Relaxed structures from a DFT study of Mo on W's site at the 1/2⟨111⟩ screw dislocation in W (Im-3m)

They can include metastable forms and reference structures, such as a clean host or a free molecule. Learned potentials proposed many of the starting structures, and made any amorphous part.

The defect in the dipole's cell (MoW692), relaxed in PBEsol with the first 510 atoms held:
693
Lattice="27.0911 -24.573 1.3645 27.0911 24.573 -1.3645 0 0 8.1959" pbc="T T T"
W 27.739 21.22 -1.048
W 14.846 12.286 -0.56
W 38.057 12.286 -0.622
W 18.725 10.058 -0.394
W 18.725 14.513 -0.394
W 34.188 14.516 -0.444
W 18.73 5.598 -0.292
W 22.596 7.825 -0.271
W 30.321 7.82 -0.297
W 26.46 10.053 -0.285
W 22.595 12.285 -0.315
W 30.324 12.285 -0.341
W 26.46 14.517 -0.285
W 22.596 16.746 -0.27
W 30.321 16.75 -0.297
W 26.457 5.587 -0.202
W 26.457 18.983 -0.201
W 30.312 21.222 -0.164
W 18.73 1.13 -0.056
W 9.648 3.382 -0.082
W 22.593 3.359 -0.137
W 26.447 1.117 -0.048
W 26.448 23.455 -0.047
W 9.663 7.834 0.073
W 18.719 -3.354 0.215
W 14.889 -1.138 0.218
W 13.558 5.616 0.33
W 13.552 10.061 0.293
W 4.501 -1.111 0.377
W 50.966 -1.122 0.412
W 36.767 14.515 0.355
W 14.84 -5.6 0.491
W 8.349 1.134 0.536
W 17.436 7.83 0.506
W 17.432 12.285 0.46
W 32.9 12.285 0.502
W 32.897 16.749 0.546
W 38.052 -10.062 0.614
W 4.494 3.365 0.618
W 21.306 10.056 0.584
W 29.036 10.053 0.603
W 25.172 12.285 0.616
W 21.306 14.514 0.584
W 29.035 14.518 0.603
W 13.577 1.143 0.677
W 17.444 3.369 0.681
W 21.307 5.595 0.679
W 29.031 5.586 0.688
W 25.172 7.822 0.658
W 25.172 16.748 0.659
W 21.307 18.976 0.68
W 29.031 18.985 0.689
W 10.966 -7.831 0.756
W 10.956 -3.378 0.835
W 25.167 3.355 0.781
W 25.166 21.217 0.783
W 21.302 1.125 0.865
W 8.365 5.604 0.854
W 7.092 -5.594 1.009
W 29.011 -3.359 1.044
W 17.446 -1.116 1.026
W 25.157 -1.118 0.955
W 25.147 -18.984 1.107
W 25.147 -5.588 1.108
W 21.292 -3.351 1.072
W 12.257 3.415 1.137
W 12.257 7.837 1.137
W 32.874 -18.973 1.198
W 21.283 -16.751 1.203
W 29.008 -16.746 1.177
W 25.144 -14.517 1.191
W 21.28 -12.286 1.248
W 29.009 -12.286 1.222
W 25.144 -10.054 1.192
W 21.283 -7.821 1.204
W 29.009 -7.825 1.177
W 49.684 -3.36 1.23
W 7.067 -1.116 1.246
W 32.879 -14.514 1.3
W 32.879 -10.059 1.301
W 17.422 -5.593 1.263
W 16.141 10.059 1.327
W 35.477 12.286 1.317
W 16.141 14.512 1.328
W 17.416 -10.056 1.35
W 13.556 -3.378 1.437
W 3.211 1.126 1.408
W 16.149 5.603 1.419
W 35.476 16.746 1.351
W 13.547 -12.287 1.528
W 36.758 -12.287 1.467
W 13.547 -7.831 1.515
W 20.017 7.828 1.501
W 23.884 10.054 1.53
W 31.611 10.053 1.461
W 20.015 12.285 1.454
W 27.748 12.285 1.518
W 23.884 14.516 1.531
W 31.611 14.518 1.461
W 20.017 16.743 1.502
W 10.935 1.141 1.594
W 7.069 3.37 1.591
W 23.882 5.591 1.617
W 27.747 7.82 1.56
W 27.747 16.75 1.561
W 23.882 18.98 1.618
W 31.605 18.983 1.552
W 40.643 -10.062 1.658
W 16.163 1.133 1.737
W 20.019 3.365 1.655
W 27.739 3.351 1.683
W 27.739 21.22 1.684
W 9.673 -5.6 1.781
W 23.876 1.121 1.778
W 27.728 -23.452 1.859
W 20.012 -1.111 1.896
W 27.729 -1.121 1.861
W 10.956 5.617 1.943
W 23.865 -21.221 1.955
W 27.721 -18.98 2.021
W 27.722 -5.591 2.021
W 23.865 -3.352 1.955
W 23.857 -16.751 2.078
W 31.587 -16.744 2.137
W 27.72 -14.516 2.108
W 23.856 -12.286 2.12
W 27.72 -10.055 2.108
W 23.857 -7.821 2.079
W 31.587 -7.828 2.138
W 19.999 -5.588 2.088
W 5.793 -3.355 2.058
W 16.145 -3.365 2.138
W 9.624 -1.138 2.056
W 38.057 12.286 2.11
W 19.993 -14.518 2.177
W 31.589 -12.286 2.185
W 19.993 -10.054 2.177
W 1.929 -1.114 2.218
W 14.85 7.834 2.201
W 14.846 12.286 2.172
W 35.463 -14.513 2.311
W 16.127 -12.286 2.321
W 35.463 -10.06 2.311
W 16.128 -7.826 2.288
W 5.783 1.13 2.329
W 52.247 1.117 2.321
W 18.725 10.058 2.338
W 18.725 14.513 2.338
W 34.188 14.516 2.288
W 14.865 3.382 2.354
W 18.73 5.598 2.44
W 30.321 7.82 2.435
W 26.46 10.053 2.447
W 22.595 12.285 2.417
W 30.324 12.285 2.391
W 26.46 14.517 2.447
W 30.321 16.75 2.435
W 39.348 -12.287 2.501
W 12.256 -10.059 2.502
W 12.257 -5.603 2.502
W 12.258 -1.144 2.499
W 26.457 5.587 2.53
W 22.596 7.825 2.461
W 22.596 16.746 2.462
W 26.457 18.983 2.531
W 9.648 3.382 2.65
W 22.593 3.359 2.595
W 30.312 21.222 2.568
W 18.73 1.13 2.676
W 26.447 1.117 2.684
W 26.448 23.455 2.685
W 22.584 -1.114 2.787
W 9.663 7.834 2.805
W 26.437 -21.217 2.856
W 8.368 -3.366 2.867
W 18.719 -3.354 2.947
W 26.438 -3.355 2.857
W 22.573 -18.986 2.95
W 30.297 -18.976 2.959
W 26.432 -16.749 2.979
W 22.568 -14.518 3.035
W 26.432 -12.285 3.023
W 22.568 -10.053 3.035
W 26.432 -7.823 2.98
W 22.573 -5.587 2.95
W 30.297 -5.596 2.959
W 14.889 -1.138 2.95
W 13.552 10.061 3.025
W 34.168 -16.743 3.132
W 30.298 -14.515 3.054
W 18.704 -12.286 3.137
W 30.298 -10.057 3.055
W 18.707 -7.823 3.093
W 4.501 -1.111 3.109
W 50.966 -1.122 3.144
W 13.558 5.616 3.062
W 36.767 14.515 3.087
W 34.172 -12.286 3.178
W 14.84 -5.6 3.223
W 17.436 7.83 3.238
W 17.432 12.285 3.192
W 32.9 12.285 3.234
W 38.052 -14.512 3.345
W 14.837 -10.058 3.283
W 38.052 -10.062 3.346
W 8.349 1.134 3.268
W 21.306 10.056 3.316
W 29.036 10.053 3.335
W 25.172 12.285 3.348
W 21.306 14.514 3.316
W 29.035 14.518 3.335
W 32.897 16.749 3.278
W 13.577 1.143 3.409
W 4.494 3.365 3.35
W 17.444 3.369 3.413
W 21.307 5.595 3.411
W 29.031 5.586 3.42
W 25.172 7.822 3.39
W 25.172 16.748 3.391
W 21.307 18.976 3.412
W 29.031 18.985 3.421
W 10.966 -7.831 3.488
W 25.167 3.355 3.513
W 25.166 21.217 3.515
W 10.956 -3.378 3.567
W 21.302 1.125 3.597
W 8.365 5.604 3.586
W 7.092 -5.594 3.741
W 25.157 -1.118 3.687
W 29.011 -21.213 3.774
W 25.147 -18.984 3.839
W 25.147 -5.588 3.84
W 21.292 -3.351 3.804
W 29.011 -3.359 3.776
W 17.446 -1.116 3.758
W 32.874 -18.973 3.93
W 21.283 -16.751 3.935
W 29.008 -16.746 3.909
W 25.144 -14.517 3.923
W 25.144 -10.054 3.924
W 21.283 -7.821 3.936
W 29.009 -7.825 3.909
W 12.257 3.415 3.869
W 12.257 7.837 3.869
W 32.879 -14.514 4.032
W 21.28 -12.286 3.98
W 29.009 -12.286 3.954
W 32.879 -10.059 4.033
W 17.422 -5.593 3.995
W 49.684 -3.36 3.962
W 7.067 -1.116 3.978
W 35.477 12.286 4.049
W 17.416 -10.056 4.082
W 3.211 1.126 4.14
W 16.141 10.059 4.059
W 16.141 14.512 4.06
W 35.476 16.746 4.083
W 36.758 -12.287 4.199
W 13.547 -7.831 4.247
W 13.556 -3.378 4.169
W 16.149 5.603 4.151
W 20.017 7.828 4.233
W 31.611 10.053 4.193
W 20.015 12.285 4.186
W 31.611 14.518 4.193
W 20.017 16.743 4.234
W 13.547 -12.287 4.26
W 10.935 1.141 4.326
W 7.069 3.37 4.323
W 23.882 5.591 4.349
W 27.747 7.82 4.292
W 23.884 10.054 4.262
W 27.748 12.285 4.25
W 23.884 14.516 4.263
W 27.747 16.75 4.293
W 31.605 18.983 4.283
W 40.643 -10.062 4.39
W 20.019 3.365 4.387
W 27.739 3.351 4.415
W 23.882 18.98 4.35
W 27.739 21.22 4.416
W 9.673 -5.6 4.513
W 16.163 1.133 4.469
W 23.876 1.121 4.51
W 27.728 -23.452 4.591
W 20.012 -1.111 4.628
W 27.729 -1.121 4.593
W 23.865 -21.221 4.687
W 23.865 -3.352 4.687
W 10.956 5.617 4.675
W 27.721 -18.98 4.753
W 23.857 -16.751 4.81
W 27.72 -14.516 4.84
W 27.72 -10.055 4.84
W 23.857 -7.821 4.811
W 19.999 -5.588 4.82
W 27.722 -5.591 4.753
W 5.793 -3.355 4.79
W 9.624 -1.138 4.788
W 38.057 12.286 4.842
W 31.587 -16.744 4.869
W 19.993 -14.518 4.909
W 23.856 -12.286 4.852
W 31.589 -12.286 4.917
W 19.993 -10.054 4.909
W 31.587 -7.828 4.87
W 16.145 -3.365 4.87
W 14.85 7.834 4.933
W 14.846 12.286 4.904
W 35.463 -14.513 5.043
W 35.463 -10.06 5.043
W 16.128 -7.827 5.02
W 1.929 -1.114 4.95
W 34.188 14.516 5.02
W 16.127 -12.286 5.053
W 5.783 1.13 5.061
W 52.247 1.117 5.053
W 14.865 3.382 5.086
W 18.725 10.058 5.07
W 22.595 12.285 5.149
W 30.324 12.285 5.123
W 18.725 14.513 5.07
W 39.348 -12.287 5.233
W 12.256 -10.059 5.234
W 12.257 -5.603 5.234
W 12.258 -1.144 5.231
W 18.73 5.598 5.172
W 22.596 7.825 5.193
W 30.321 7.82 5.167
W 26.46 10.053 5.179
W 26.46 14.517 5.179
W 22.596 16.746 5.194
W 30.321 16.75 5.167
W 22.593 3.359 5.327
W 26.457 5.587 5.262
W 26.457 18.983 5.263
W 30.312 21.222 5.3
W 18.73 1.13 5.408
W 26.447 1.117 5.416
W 9.648 3.382 5.382
W 26.448 23.455 5.417
W 22.584 -1.114 5.519
W 9.663 7.834 5.537
W 26.437 -21.217 5.588
W 8.368 -3.366 5.599
W 26.438 -3.355 5.589
W 22.573 -18.986 5.682
W 30.297 -18.976 5.691
W 26.432 -16.749 5.711
W 26.432 -7.823 5.712
W 22.573 -5.587 5.682
W 30.297 -5.596 5.691
W 18.719 -3.354 5.679
W 14.889 -1.138 5.682
W 22.568 -14.518 5.767
W 30.298 -14.515 5.786
W 26.432 -12.285 5.755
W 22.568 -10.053 5.767
W 30.298 -10.057 5.786
W 18.707 -7.823 5.825
W 4.501 -1.111 5.841
W 13.558 5.616 5.794
W 13.552 10.061 5.757
W 36.767 14.515 5.819
W 34.168 -16.743 5.864
W 18.704 -12.286 5.869
W 34.172 -12.286 5.91
W 50.966 -1.122 5.876
W 17.432 12.285 5.924
W 14.837 -10.058 6.015
W 14.84 -5.6 5.955
W 8.349 1.134 6
W 17.436 7.83 5.97
W 21.306 10.056 6.048
W 32.9 12.285 5.966
W 21.306 14.514 6.048
W 32.897 16.749 6.01
W 38.052 -14.512 6.077
W 38.052 -10.062 6.078
W 13.577 1.143 6.141
W 4.494 3.365 6.082
W 17.444 3.369 6.145
W 21.307 5.595 6.143
W 25.172 7.822 6.122
W 29.036 10.053 6.067
W 25.172 12.285 6.08
W 29.035 14.518 6.067
W 25.172 16.748 6.123
W 21.307 18.976 6.144
W 10.966 -7.831 6.22
W 25.167 3.355 6.245
W 29.031 5.586 6.152
W 29.031 18.985 6.153
W 25.166 21.217 6.247
W 10.956 -3.378 6.299
W 21.302 1.125 6.329
W 8.365 5.604 6.318
W 25.157 -1.118 6.419
W 29.011 -21.213 6.506
W 7.092 -5.594 6.473
W 21.292 -3.351 6.536
W 29.011 -3.359 6.508
W 17.446 -1.116 6.49
W 25.147 -18.984 6.571
W 29.008 -16.746 6.641
W 29.009 -7.825 6.641
W 25.147 -5.588 6.572
W 12.257 3.415 6.601
W 12.257 7.837 6.601
W 32.874 -18.973 6.662
W 21.283 -16.751 6.667
W 25.144 -14.517 6.655
W 21.28 -12.286 6.712
W 29.009 -12.286 6.686
W 25.144 -10.054 6.655
W 21.283 -7.821 6.668
W 17.422 -5.593 6.727
W 49.684 -3.36 6.693
W 7.067 -1.116 6.71
W 32.879 -14.514 6.764
W 17.416 -10.056 6.814
W 32.879 -10.059 6.765
W 16.141 10.059 6.791
W 35.477 12.286 6.781
W 16.141 14.512 6.792
W 35.476 16.746 6.815
W 36.758 -12.287 6.931
W 13.556 -3.378 6.901
W 3.211 1.126 6.872
W 16.149 5.603 6.883
W 31.611 10.053 6.925
W 20.015 12.285 6.918
W 31.611 14.518 6.926
W 13.547 -12.287 6.992
W 13.547 -7.831 6.979
W 20.017 7.828 6.965
W 27.747 7.82 7.024
W 23.884 10.054 6.994
W 27.748 12.285 6.982
W 23.884 14.516 6.995
W 20.017 16.743 6.966
W 27.747 16.75 7.025
W 31.605 18.983 7.016
W 40.643 -10.062 7.122
W 10.935 1.141 7.058
W 7.069 3.37 7.055
W 20.019 3.365 7.119
W 27.739 3.351 7.147
W 23.882 5.591 7.081
W 23.882 18.98 7.082
W 9.673 -5.6 7.245
W 16.163 1.133 7.201
W 23.876 1.121 7.242
W 27.728 -23.452 7.323
W 27.729 -1.121 7.325
W 23.865 -21.221 7.419
W 23.865 -3.352 7.419
W 20.012 -1.111 7.36
W 10.956 5.617 7.407
W 27.721 -18.98 7.485
W 23.857 -16.751 7.542
W 23.857 -7.821 7.543
W 27.722 -5.591 7.485
W 5.793 -3.355 7.522
W 9.624 -1.138 7.52
W 31.587 -16.744 7.601
W 19.993 -14.518 7.641
W 27.72 -14.516 7.572
W 23.856 -12.286 7.584
W 31.589 -12.286 7.649
W 19.993 -10.054 7.641
W 27.72 -10.055 7.572
W 31.587 -7.828 7.602
W 19.999 -5.588 7.552
W 16.145 -3.365 7.602
W 1.929 -1.114 7.682
W 14.85 7.834 7.665
W 35.463 -14.513 7.775
W 16.127 -12.286 7.785
W 35.463 -10.06 7.775
W 16.128 -7.827 7.752
W 5.783 1.13 7.793
W 52.247 1.117 7.785
W 14.865 3.382 7.819
W 39.348 -12.287 7.966
W 12.256 -10.059 7.966
W 12.257 -5.603 7.966
W 12.258 -1.144 7.963
W 26.437 -21.217 8.32
W 8.368 -3.366 8.331
W 26.438 -3.355 8.321
W 22.584 -1.114 8.251
W 22.573 -18.986 8.414
W 30.297 -18.976 8.423
W 26.432 -16.749 8.443
W 26.432 -7.823 8.444
W 22.573 -5.587 8.414
W 30.297 -5.596 8.423
W 22.568 -14.518 8.499
W 30.298 -14.515 8.518
W 26.432 -12.285 8.487
W 22.568 -10.053 8.499
W 30.298 -10.057 8.519
W 34.168 -16.743 8.596
W 18.704 -12.286 8.601
W 34.172 -12.286 8.642
W 18.707 -7.823 8.557
W 14.837 -10.058 8.748
W 38.052 -14.512 8.809
W 29.011 -21.213 9.238
W 34.188 10.056 -0.443
W 30.313 3.35 -0.164
W 44.512 5.592 -0.102
W 40.646 3.377 0.071
W 34.161 -3.37 0.229
W 38.03 -1.143 0.238
W 40.638 7.83 0.151
W 47.109 -3.366 0.289
W 43.252 -1.134 0.368
W 36.765 5.599 0.417
W 36.767 10.058 0.356
W 47.102 1.11 0.53
W 32.897 7.822 0.547
W 38.047 -5.617 0.578
W 36.722 1.138 0.692
W 32.886 3.353 0.694
W 47.09 5.589 0.723
W 41.941 -7.835 0.835
W 43.234 3.364 0.771
W 29.021 1.113 0.853
W 43.219 7.827 0.923
W 41.955 -3.382 0.986
W 32.876 -1.131 0.965
W 45.821 -5.601 1.073
Mo 39.345 1.144 1.142
W 39.348 5.603 1.137
W 39.348 10.059 1.137
W 32.874 -5.599 1.2
W 36.741 -3.382 1.288
W 45.819 -1.131 1.308
W 17.416 -14.517 1.35
W 36.754 -7.834 1.439
W 49.674 1.114 1.421
W 35.477 7.826 1.352
W 35.461 3.364 1.502
W 41.974 1.138 1.579
W 45.809 3.353 1.58
W 31.606 5.588 1.552
W 40.649 -5.617 1.696
W 31.593 1.11 1.745
W 44.527 -7.831 1.871
W 35.443 -1.133 1.905
W 41.93 5.599 1.858
W 41.929 10.058 1.919
W 31.586 -3.365 1.985
W 44.534 -3.37 2.046
W 40.665 -1.141 2.035
W 38.058 7.83 2.124
W 35.456 -5.604 2.221
W 48.392 -1.127 2.231
W 38.049 3.378 2.203
W 34.188 10.056 2.289
W 44.533 1.115 2.391
W 48.382 3.351 2.438
W 34.183 5.592 2.377
W 39.348 -7.838 2.502
W 39.349 -3.415 2.503
W 34.16 1.115 2.615
W 30.313 3.35 2.568
W 44.512 5.593 2.629
W 43.239 -5.604 2.784
W 30.303 -1.126 2.775
W 40.647 3.378 2.804
W 40.638 7.831 2.883
W 34.161 -3.37 2.961
W 47.11 -3.366 3.021
W 38.029 -1.149 2.975
W 18.707 -16.75 3.093
W 34.168 -7.831 3.134
W 43.252 -1.134 3.099
W 36.765 5.599 3.148
W 36.767 10.057 3.088
W 38.047 -5.617 3.31
W 47.102 1.11 3.261
W 32.897 7.822 3.279
W 36.716 1.137 3.422
W 32.885 3.353 3.426
W 43.236 3.365 3.503
W 47.09 5.589 3.454
W 41.941 -7.835 3.567
W 29.021 1.113 3.585
W 41.956 -3.383 3.719
W 32.875 -1.131 3.697
W 43.219 7.826 3.655
W 45.821 -5.6 3.805
W 32.874 -5.599 3.932
W 39.344 1.144 3.872
W 39.348 5.603 3.869
W 39.348 10.059 3.869
W 36.739 -3.384 4.02
W 45.82 -1.131 4.04
W 17.416 -14.516 4.082
W 35.477 7.826 4.083
W 36.754 -7.834 4.171
W 49.674 1.114 4.153
W 35.459 3.365 4.235
W 41.978 1.137 4.312
W 45.81 3.354 4.312
W 31.606 5.588 4.284
W 40.649 -5.617 4.428
W 31.593 1.11 4.477
W 44.527 -7.831 4.603
W 35.442 -1.134 4.638
W 41.93 5.599 4.59
W 31.585 -3.365 4.717
W 41.929 10.058 4.651
W 44.534 -3.37 4.778
W 40.668 -1.143 4.767
W 38.048 3.378 4.934
W 38.058 7.831 4.856
W 35.456 -5.603 4.953
W 48.392 -1.127 4.963
W 34.188 10.056 5.021
W 44.536 1.115 5.123
W 34.183 5.592 5.109
W 39.348 -7.838 5.234
W 39.348 -3.416 5.235
W 48.382 3.351 5.17
W 34.16 1.115 5.348
W 30.312 3.35 5.3
W 44.512 5.593 5.361
W 43.239 -5.604 5.517
W 30.303 -1.126 5.507
W 40.648 3.377 5.536
W 40.638 7.831 5.614
W 34.161 -3.37 5.693
W 38.028 -1.145 5.703
W 18.707 -16.75 5.825
W 47.11 -3.366 5.753
W 43.254 -1.135 5.831
W 36.767 10.057 5.82
W 34.168 -7.831 5.866
W 36.765 5.599 5.88
W 38.046 -5.617 6.042
W 47.102 1.11 5.993
W 32.898 7.822 6.01
W 36.718 1.138 6.156
W 32.885 3.353 6.158
W 43.236 3.365 6.235
W 47.09 5.589 6.187
W 41.941 -7.835 6.299
W 29.021 1.113 6.317
W 32.875 -1.131 6.429
W 43.219 7.826 6.387
W 45.821 -5.601 6.537
W 41.956 -3.384 6.45
W 39.347 1.143 6.608
W 39.348 5.603 6.602
W 39.348 10.059 6.601
W 32.874 -5.599 6.664
W 17.416 -14.517 6.814
W 36.74 -3.383 6.752
W 45.82 -1.131 6.772
W 35.477 7.826 6.816
W 36.754 -7.834 6.903
W 49.674 1.114 6.885
W 41.979 1.136 7.045
W 35.46 3.365 6.966
W 45.81 3.354 7.045
W 31.606 5.588 7.016
W 40.648 -5.618 7.16
W 31.593 1.111 7.209
W 44.527 -7.831 7.335
W 41.93 5.599 7.322
W 31.586 -3.365 7.449
W 35.444 -1.133 7.371
W 41.929 10.058 7.383
W 44.534 -3.37 7.51
W 40.666 -1.147 7.496
W 38.058 7.831 7.588
W 35.456 -5.603 7.686
W 48.392 -1.127 7.695
W 38.048 3.379 7.666
W 34.183 5.592 7.841
W 44.536 1.116 7.855
W 48.383 3.35 7.902
W 39.347 -7.838 7.966
W 39.347 -3.416 7.967
W 34.162 1.115 8.08
W 43.239 -5.604 8.249
W 30.303 -1.126 8.239
W 18.707 -16.75 8.557
W 34.168 -7.831 8.598
